Relaxed structures: C2/m Sr2Ru3O10(100) on P42/mnm GeO2(110)

1 cell of Sr2Ru3O10(100) on 2 of GeO2(110), with [010] along [001]; the film is strained by +4.0% and −4.9% in the plane and −0.2% along its normal. The learned potential PET-MAD placed the film on the substrate, for up to three pairs of terminations. DFT then relaxed up to 6 Å on each side of the interface, with the rest of the substrate held and the rest of the film rigid, and the same atoms of each slab alone.

The strained slab of C2/m Sr2Ru3O10(100) alone (30 O, 9 Ru and 6 Sr atoms), relaxed in r2SCAN+rVV10:
45
Lattice="5.7505 0 0 0 6.2219 0 0 0 28" pbc="T T F"
O 4.344 2.191 6.944
Sr 1.478 2.271 7.023
O 1.476 5.898 7.164
O 4.35 5.816 7.517
O 0.121 3.795 8.494
O 2.825 3.795 8.501
Ru 0.141 5.719 8.621
Ru 2.807 5.719 8.622
Ru 4.348 2.612 8.669
O 0.183 1.383 8.856
O 2.765 1.383 8.867
O 4.35 5.638 9.826
O 1.476 5.499 10.031
O 4.356 2.571 10.476
Sr 1.46 2.91 10.506
Sr 4.321 0.64 12.155
O 1.439 1.004 12.159
O 1.444 4.296 12.579
O 4.319 4.362 12.811
O 2.898 2.35 13.851
O 5.745 2.353 13.856
Ru 1.445 1.126 13.99
Ru 0.092 4.242 13.99
Ru 2.791 4.241 13.99
O 2.909 6.131 14.124
O 5.73 6.132 14.131
O 4.318 4.116 15.166
O 1.444 4.193 15.402
O 1.45 1.249 15.824
Sr 4.319 1.615 15.819
Sr 1.446 5.575 17.465
O 4.312 5.907 17.509
O 4.316 3.046 17.925
O 1.441 3.107 18.214
O 0.074 1.022 19.024
O 2.809 1.022 19.033
Ru 2.979 2.894 19.347
Ru 5.651 2.893 19.344
Ru 4.316 6.016 19.31
O 0.012 4.808 19.558
O 2.87 4.807 19.564
O 1.439 2.739 20.578
O 4.316 2.756 20.726
Sr 1.439 0.216 20.899
O 4.322 0.266 21.019
